Relaxed crystal structures

LaPtAl2 (Cmcm), relaxed in r2SCAN:
{"group": "Cmcm", "cell": {"a": 4.242, "b": 11.386, "c": 7.085}, "sites": [["La", "4c", 0, 0.0567, 0.25], ["Pt", "4c", 0, 0.7832, 0.25], ["Al", "8f", 0, 0.3303, 0.0582]]}

LaPtAl2 (Cmcm), relaxed in PBE:
{"group": "Cmcm", "cell": {"a": 4.26, "b": 11.311, "c": 7.123}, "sites": [["La", "4c", 0, 0.0579, 0.25], ["Pt", "4c", 0, 0.7824, 0.25], ["Al", "8f", 0, 0.3344, 0.0576]]}

ThNiAl2 (Cmcm), relaxed in r2SCAN:
{"group": "Cmcm", "cell": {"a": 4.039, "b": 10.802, "c": 6.951}, "sites": [["Th", "4c", 0, 0.0501, 0.25], ["Ni", "4c", 0, 0.7767, 0.25], ["Al", "8f", 0, 0.33, 0.0584]]}

ThRhAl2 (Cmcm), relaxed in r2SCAN:
{"group": "Cmcm", "cell": {"a": 4.29, "b": 10.158, "c": 7.228}, "sites": [["Th", "4c", 0, 0.0659, 0.25], ["Rh", "4c", 0, 0.7892, 0.25], ["Al", "8f", 0, 0.3473, 0.0551]]}

LaRhAl2 (Cmcm), relaxed in r2SCAN:
{"group": "Cmcm", "cell": {"a": 4.273, "b": 10.579, "c": 7.315}, "sites": [["La", "4c", 0, 0.0529, 0.25], ["Rh", "4c", 0, 0.7896, 0.25], ["Al", "8f", 0, 0.328, 0.0573]]}

ThCoAl2 (Cmcm), relaxed in r2SCAN:
{"group": "Cmcm", "cell": {"a": 4.063, "b": 10.194, "c": 7.14}, "sites": [["Th", "4c", 0, 0.0572, 0.25], ["Co", "4c", 0, 0.7816, 0.25], ["Al", "8f", 0, 0.3343, 0.0571]]}

LaIrAl2 (Cmcm), relaxed in r2SCAN:
{"group": "Cmcm", "cell": {"a": 4.238, "b": 10.827, "c": 7.3}, "sites": [["La", "4c", 0, 0.0547, 0.25], ["Ir", "4c", 0, 0.7855, 0.25], ["Al", "8f", 0, 0.3269, 0.0586]]}

ThRuAl2 (Cmcm), relaxed in r2SCAN:
{"group": "Cmcm", "cell": {"a": 4.252, "b": 9.857, "c": 7.479}, "sites": [["Th", "4c", 0, 0.0622, 0.25], ["Ru", "4c", 0, 0.7947, 0.25], ["Al", "8f", 0, 0.3427, 0.054]]}

LaOsAl2 (Cmcm), relaxed in r2SCAN:
{"group": "Cmcm", "cell": {"a": 4.218, "b": 10.605, "c": 7.43}, "sites": [["La", "4c", 0, 0.0543, 0.25], ["Os", "4c", 0, 0.7899, 0.25], ["Al", "8f", 0, 0.3274, 0.0571]]}

AcAuAl2 (Cmcm), relaxed in r2SCAN:
{"group": "Cmcm", "cell": {"a": 4.313, "b": 12.114, "c": 7.258}, "sites": [["Ac", "4c", 0, 0.0552, 0.25], ["Au", "4c", 0, 0.7818, 0.25], ["Al", "8f", 0, 0.3296, 0.0589]]}

URhGa2 (Cmcm), relaxed in r2SCAN:
{"group": "Cmcm", "cell": {"a": 4.493, "b": 9.799, "c": 6.585}, "sites": [["U", "4c", 0, 0.0908, 0.25], ["Rh", "4c", 0, 0.8135, 0.25], ["Ga", "8f", 0, 0.3714, 0.0537]]}
